Relaxed structures: NiAl(110) on N-ended Ta2N(0001) (ε-Fe2N structure)

The metal film is strained to fit the substrate, and the learned potential PET-MAD placed it. DFT then relaxed the substrate's upper half and the film's two nearest planes, with the rest of the film rigid.

The substrate's slab alone (36 N and 72 Ta atoms), relaxed in r2SCAN+rVV10:
108
Lattice="5.2789 0 0 0 27.4301 0 0 0 26.9257" pbc="T T F"
Ta 1.843 -0.001 5.504
Ta 4.36 1.595 5.501
Ta 1.722 2.978 5.5
Ta 4.483 4.571 5.504
Ta 1.721 6.167 5.501
Ta 4.362 7.549 5.5
Ta 1.843 9.143 5.504
Ta 4.36 10.739 5.501
Ta 1.722 12.121 5.5
Ta 4.483 13.714 5.504
Ta 1.721 15.31 5.501
Ta 4.362 16.693 5.5
Ta 1.843 18.286 5.504
Ta 4.36 19.882 5.501
Ta 1.722 21.264 5.5
Ta 4.482 22.858 5.504
Ta 1.721 24.454 5.501
Ta 4.362 25.836 5.5
N 0.001 0 6.625
N 2.64 4.572 6.625
N 0.001 9.144 6.625
N 2.64 13.715 6.625
N 0.001 18.287 6.625
N 2.64 22.859 6.625
Ta 3.531 0 7.868
Ta 0.874 1.514 7.87
Ta 3.513 3.058 7.87
Ta 0.892 4.572 7.868
Ta 3.513 6.085 7.87
Ta 0.874 7.63 7.87
Ta 3.531 9.143 7.868
Ta 0.874 10.657 7.87
Ta 3.513 12.202 7.87
Ta 0.892 13.715 7.868
Ta 3.513 15.229 7.87
Ta 0.874 16.773 7.87
Ta 3.531 18.287 7.868
Ta 0.874 19.8 7.87
Ta 3.513 21.345 7.87
Ta 0.892 22.858 7.868
Ta 3.513 24.372 7.87
Ta 0.874 25.917 7.87
N 2.639 1.524 9.115
N 0 3.048 9.115
N 0 6.096 9.115
N 2.639 7.62 9.115
N 2.639 10.667 9.115
N 0 12.191 9.115
N 0 15.239 9.115
N 2.639 16.763 9.115
N 2.639 19.811 9.115
N 0 21.335 9.115
N 0 24.382 9.115
N 2.639 25.906 9.115
Ta 1.77 0 10.378
Ta 4.394 1.532 10.377
Ta 1.754 3.04 10.377
Ta 4.409 4.572 10.378
Ta 1.755 6.103 10.377
Ta 4.394 7.612 10.377
Ta 1.77 9.144 10.378
Ta 4.394 10.675 10.377
Ta 1.755 12.184 10.377
Ta 4.409 13.715 10.378
Ta 1.755 15.247 10.377
Ta 4.394 16.755 10.377
Ta 1.77 18.287 10.378
Ta 4.394 19.818 10.377
Ta 1.755 21.327 10.377
Ta 4.409 22.859 10.378
Ta 1.755 24.39 10.377
Ta 4.394 25.898 10.377
N 0 0 11.552
N 2.64 4.571 11.552
N 0 9.143 11.552
N 2.64 13.715 11.552
N 0 18.287 11.552
N 2.64 22.858 11.552
Ta 3.473 0 12.804
Ta 0.903 1.562 12.803
Ta 3.543 3.008 12.803
Ta 0.834 4.572 12.804
Ta 3.542 6.134 12.803
Ta 0.903 7.58 12.803
Ta 3.473 9.144 12.804
Ta 0.903 10.706 12.803
Ta 3.543 12.152 12.803
Ta 0.834 13.715 12.804
Ta 3.542 15.277 12.803
Ta 0.903 16.724 12.803
Ta 3.473 18.287 12.804
Ta 0.903 19.849 12.803
Ta 3.543 21.295 12.803
Ta 0.834 22.859 12.804
Ta 3.542 24.421 12.803
Ta 0.903 25.867 12.803
N 2.639 1.524 13.729
N 0.001 3.047 13.728
N 0 6.096 13.729
N 2.64 7.619 13.728
N 2.639 10.668 13.729
N 0.001 12.191 13.728
N 0 15.239 13.729
N 2.64 16.762 13.728
N 2.639 19.811 13.729
N 0.001 21.334 13.728
N 0 24.383 13.729
N 2.64 25.906 13.728

The strained film alone (48 Al and 48 Ni atoms), relaxed in r2SCAN+rVV10:
96
Lattice="5.2789 0 0 0 27.4301 0 0 0 26.9257" pbc="T T F"
Al 4.081 1.723 15.986
Al 2.322 4.009 15.986
Al 0.562 6.295 15.986
Al 4.081 8.58 15.986
Al 2.322 10.866 15.986
Al 0.562 13.152 15.986
Al 4.081 15.438 15.986
Al 2.322 17.724 15.986
Al 0.562 20.01 15.986
Al 4.081 22.295 15.986
Al 2.322 24.581 15.986
Al 0.562 26.867 15.986
Ni 1.442 1.723 16.144
Ni 4.961 4.009 16.144
Ni 3.202 6.294 16.144
Ni 1.442 8.58 16.144
Ni 4.961 10.866 16.144
Ni 3.202 13.152 16.144
Ni 1.442 15.438 16.144
Ni 4.961 17.724 16.144
Ni 3.202 20.009 16.144
Ni 1.442 22.295 16.144
Ni 4.961 24.581 16.144
Ni 3.202 26.867 16.144
Al 2.322 0.58 18.035
Al 0.562 2.866 18.035
Al 4.081 5.152 18.035
Al 2.322 7.437 18.035
Al 0.562 9.723 18.035
Al 4.081 12.009 18.035
Al 2.322 14.295 18.035
Al 0.562 16.581 18.035
Al 4.081 18.867 18.035
Al 2.322 21.152 18.035
Al 0.562 23.438 18.035
Al 4.081 25.724 18.035
Ni 4.961 0.58 18.057
Ni 3.201 2.866 18.057
Ni 1.442 5.152 18.057
Ni 4.961 7.437 18.057
Ni 3.201 9.723 18.057
Ni 1.442 12.009 18.057
Ni 4.961 14.295 18.057
Ni 3.201 16.581 18.057
Ni 1.442 18.867 18.057
Ni 4.961 21.152 18.057
Ni 3.201 23.438 18.057
Ni 1.442 25.724 18.057
Ni 1.443 1.723 20.03
Al 4.082 1.723 20.03
Al 2.323 4.009 20.03
Ni 4.962 4.009 20.03
Al 0.563 6.295 20.03
Ni 3.202 6.295 20.03
Ni 1.443 8.581 20.03
Al 4.082 8.581 20.03
Al 2.323 10.867 20.03
Ni 4.962 10.867 20.03
Al 0.563 13.153 20.03
Ni 3.202 13.153 20.03
Ni 1.443 15.438 20.03
Al 4.082 15.438 20.03
Al 2.323 17.724 20.03
Ni 4.962 17.724 20.03
Al 0.563 20.01 20.03
Ni 3.202 20.01 20.03
Ni 1.443 22.296 20.03
Al 4.082 22.296 20.03
Al 2.322 24.582 20.03
Ni 4.962 24.582 20.03
Al 0.563 26.868 20.03
Ni 3.202 26.868 20.03
Al 2.323 0.58 22.05
Ni 4.962 0.58 22.05
Al 0.563 2.866 22.05
Ni 3.202 2.866 22.05
Ni 1.443 5.152 22.05
Al 4.082 5.152 22.05
Al 2.323 7.438 22.05
Ni 4.962 7.438 22.05
Al 0.563 9.724 22.05
Ni 3.202 9.724 22.05
Ni 1.443 12.01 22.05
Al 4.082 12.01 22.05
Al 2.323 14.296 22.05
Ni 4.962 14.296 22.05
Al 0.563 16.581 22.05
Ni 3.202 16.581 22.05
Ni 1.443 18.867 22.05
Al 4.082 18.867 22.05
Al 2.323 21.153 22.05
Ni 4.962 21.153 22.05
Al 0.563 23.439 22.05
Ni 3.202 23.439 22.05
Ni 1.443 25.725 22.05
Al 4.082 25.725 22.05
